Relaxed surfaces of PtNiSn4 (P4/mmm)

Miller indices refer to the conventional cell with roughly a = 4.5 Å, c = 6.3 Å. A slab's termination, or an adsorbate's site, needn't be the most stable one. Unless it was free, the lattice is the bulk crystal's, which may come from another functional.

A (101) slab (3 Ni, 3 Pt and 12 Sn atoms), relaxed in r2SCAN:
18
Lattice="4.4902 0 0 0 7.8038 0 0 0 23.5265" pbc="T T F"
Sn 0 0.045 7.151
Sn 2.245 3.833 7.168
Ni 2.245 1.305 8.244
Pt 0 5.194 8.194
Sn 0 2.533 8.932
Sn 2.245 6.583 8.968
Sn 2.245 1.274 10.846
Sn 0 5.283 10.885
Pt 0 2.637 11.763
Ni 2.245 6.539 11.763
Sn 0 7.795 12.641
Sn 2.245 4 12.681
Sn 0 2.74 14.595
Sn 2.245 6.494 14.559
Pt 0 0.079 15.333
Ni 2.245 3.969 15.282
Sn 2.245 1.441 16.359
Sn 0 5.229 16.375

A (101) slab with H added as an adsorbate (1 H, 6 Ni, 6 Pt and 24 Sn atoms), relaxed in r2SCAN with the first 20 atoms held:
37
Lattice="-8.9803 0 0 -4.4902 -7.8038 0 0 0 23.5265" pbc="T T F"
Sn -8.98 -7.759 5.901
Sn -4.49 -7.759 5.901
Sn -11.225 -3.971 5.918
Sn -6.735 -3.971 5.918
Pt -8.98 -2.61 6.944
Pt -4.49 -2.61 6.944
Ni -11.225 -6.499 6.994
Ni -6.735 -6.499 6.994
Sn -8.98 -5.271 7.682
Sn -4.49 -5.271 7.682
Sn -6.735 -1.22 7.718
Sn -2.245 -1.22 7.718
Sn -11.225 -6.53 9.596
Sn -6.735 -6.53 9.596
Sn -8.98 -2.521 9.635
Sn -4.49 -2.521 9.635
Pt -8.98 -5.167 10.513
Pt -4.49 -5.167 10.513
Ni -6.735 -1.265 10.513
Ni -2.245 -1.265 10.513
Sn -6.735 -3.812 11.416
Sn -2.245 -3.792 11.444
Sn -4.48 -0.01 11.371
Sn -0.011 -0.01 11.371
Sn -6.735 -1.32 13.257
Sn -8.986 -5.066 13.361
Sn -4.484 -5.066 13.361
Sn -2.245 -1.304 13.365
Ni -6.735 -3.84 14.013
Pt -8.995 -7.702 14.066
Pt -4.475 -7.702 14.066
Ni -2.245 -3.841 14.095
Sn -6.735 -6.333 15.172
Sn -8.927 -2.55 15.155
Sn -4.544 -2.55 15.155
Sn -11.225 -6.506 15.265
H -11.225 -4.413 15.516

A (101) slab with H added as an adsorbate (1 H, 6 Ni, 6 Pt and 24 Sn atoms), relaxed in r2SCAN with the first 20 atoms held:
37
Lattice="-8.9803 0 0 -4.4902 -7.8038 0 0 0 23.5265" pbc="T T F"
Sn -8.98 -7.759 5.901
Sn -4.49 -7.759 5.901
Sn -11.225 -3.971 5.918
Sn -6.735 -3.971 5.918
Pt -8.98 -2.61 6.944
Pt -4.49 -2.61 6.944
Ni -11.225 -6.499 6.994
Ni -6.735 -6.499 6.994
Sn -8.98 -5.271 7.682
Sn -4.49 -5.271 7.682
Sn -6.735 -1.22 7.718
Sn -2.245 -1.22 7.718
Sn -11.225 -6.53 9.596
Sn -6.735 -6.53 9.596
Sn -8.98 -2.521 9.635
Sn -4.49 -2.521 9.635
Pt -8.98 -5.167 10.513
Pt -4.49 -5.167 10.513
Ni -6.735 -1.265 10.513
Ni -2.245 -1.265 10.513
Sn -6.729 -3.799 11.409
Sn -2.252 -3.799 11.409
Sn -8.98 -0.011 11.422
Sn -4.49 -0.018 11.373
Sn -8.98 -5.082 13.292
Sn -6.738 -1.328 13.347
Sn -2.242 -1.329 13.347
Sn -4.49 -5.087 13.374
Ni -6.737 -3.855 14.006
Ni -2.243 -3.855 14.006
Pt -8.98 -7.736 14.067
Pt -4.49 -7.749 14.206
Sn -11.157 -6.322 15.163
Sn -6.803 -6.322 15.163
Sn -8.981 -2.676 15.18
Sn -4.49 -2.587 15.181
H -4.491 -7.745 15.814

A (101) slab with O added as an adsorbate (6 Ni, 1 O, 6 Pt and 24 Sn atoms), relaxed in r2SCAN with the first 20 atoms held:
37
Lattice="-8.9803 0 0 -4.4902 -7.8038 0 0 0 23.5265" pbc="T T F"
Sn -8.98 -7.759 5.901
Sn -4.49 -7.759 5.901
Sn -11.225 -3.971 5.918
Sn -6.735 -3.971 5.918
Pt -8.98 -2.61 6.944
Pt -4.49 -2.61 6.944
Ni -11.225 -6.499 6.994
Ni -6.735 -6.499 6.994
Sn -8.98 -5.271 7.682
Sn -4.49 -5.271 7.682
Sn -6.735 -1.22 7.718
Sn -2.245 -1.22 7.718
Sn -11.225 -6.53 9.596
Sn -6.735 -6.53 9.596
Sn -8.98 -2.521 9.635
Sn -4.49 -2.521 9.635
Pt -8.98 -5.167 10.513
Pt -4.49 -5.167 10.513
Ni -6.735 -1.265 10.513
Ni -2.245 -1.265 10.513
Sn -6.738 -3.791 11.449
Sn -2.236 -3.77 11.438
Sn -8.985 -0.052 11.433
Sn -4.483 0 11.412
Sn -4.498 -5.111 13.263
Sn -6.645 -1.318 13.333
Sn -8.986 -4.98 13.363
Sn -2.349 -1.294 13.461
Ni -2.26 -3.826 14.003
Pt -4.505 -7.717 14.121
Pt -9.017 -7.539 14.102
Ni -6.673 -3.862 14.06
Sn -6.712 -6.301 15.166
Sn -8.838 -2.503 15.154
Sn -11.34 -6.494 15.38
Sn -4.381 -2.993 15.5
O -2.812 -4.476 15.755

A (101) slab with O added as an adsorbate (6 Ni, 1 O, 6 Pt and 24 Sn atoms), relaxed in r2SCAN with the first 20 atoms held:
37
Lattice="-8.9803 0 0 -4.4902 -7.8038 0 0 0 23.5265" pbc="T T F"
Sn -8.98 -7.759 5.901
Sn -4.49 -7.759 5.901
Sn -11.225 -3.971 5.918
Sn -6.735 -3.971 5.918
Pt -8.98 -2.61 6.944
Pt -4.49 -2.61 6.944
Ni -11.225 -6.499 6.994
Ni -6.735 -6.499 6.994
Sn -8.98 -5.271 7.682
Sn -4.49 -5.271 7.682
Sn -6.735 -1.22 7.718
Sn -2.245 -1.22 7.718
Sn -11.225 -6.53 9.596
Sn -6.735 -6.53 9.596
Sn -8.98 -2.521 9.635
Sn -4.49 -2.521 9.635
Pt -8.98 -5.167 10.513
Pt -4.49 -5.167 10.513
Ni -6.735 -1.265 10.513
Ni -2.245 -1.265 10.513
Sn -4.478 -0.001 11.395
Sn -0.012 -0.001 11.395
Sn -6.735 -3.838 11.462
Sn -2.245 -3.778 11.465
Sn -6.735 -1.303 13.228
Sn -2.245 -1.278 13.331
Sn -8.99 -5.063 13.375
Sn -4.48 -5.063 13.375
Pt -8.999 -7.69 14.105
Pt -4.471 -7.69 14.105
Ni -6.735 -3.806 14.061
Ni -2.245 -3.75 14.102
Sn -6.735 -6.319 15.137
Sn -8.884 -2.52 15.147
Sn -4.586 -2.52 15.147
Sn -11.225 -6.845 15.521
O -11.225 -4.857 15.563

A (101) slab (6 Ni, 6 Pt and 24 Sn atoms), relaxed in r2SCAN with the first 20 atoms held:
36
Lattice="-8.9803 0 0 -4.4902 -7.8038 0 0 0 23.5265" pbc="T T F"
Sn -8.98 -7.759 5.901
Sn -4.49 -7.759 5.901
Sn -11.225 -3.971 5.918
Sn -6.735 -3.971 5.918
Pt -8.98 -2.61 6.944
Pt -4.49 -2.61 6.944
Ni -11.225 -6.499 6.994
Ni -6.735 -6.499 6.994
Sn -8.98 -5.271 7.682
Sn -4.49 -5.271 7.682
Sn -6.735 -1.22 7.718
Sn -2.245 -1.22 7.718
Sn -11.225 -6.53 9.596
Sn -6.735 -6.53 9.596
Sn -8.98 -2.521 9.635
Sn -4.49 -2.521 9.635
Pt -8.98 -5.167 10.513
Pt -4.49 -5.167 10.513
Ni -6.735 -1.265 10.513
Ni -2.245 -1.265 10.513
Sn -6.735 -3.803 11.414
Sn -2.245 -3.803 11.414
Sn -8.98 -0.01 11.38
Sn -4.49 -0.01 11.38
Sn -6.735 -1.323 13.324
Sn -2.245 -1.323 13.323
Sn -8.98 -5.068 13.358
Sn -4.49 -5.068 13.358
Ni -6.735 -3.846 14.029
Ni -2.245 -3.845 14.029
Pt -8.98 -7.731 14.086
Pt -4.491 -7.731 14.086
Sn -11.225 -6.359 15.134
Sn -6.735 -6.36 15.134
Sn -8.981 -2.578 15.149
Sn -4.489 -2.578 15.149
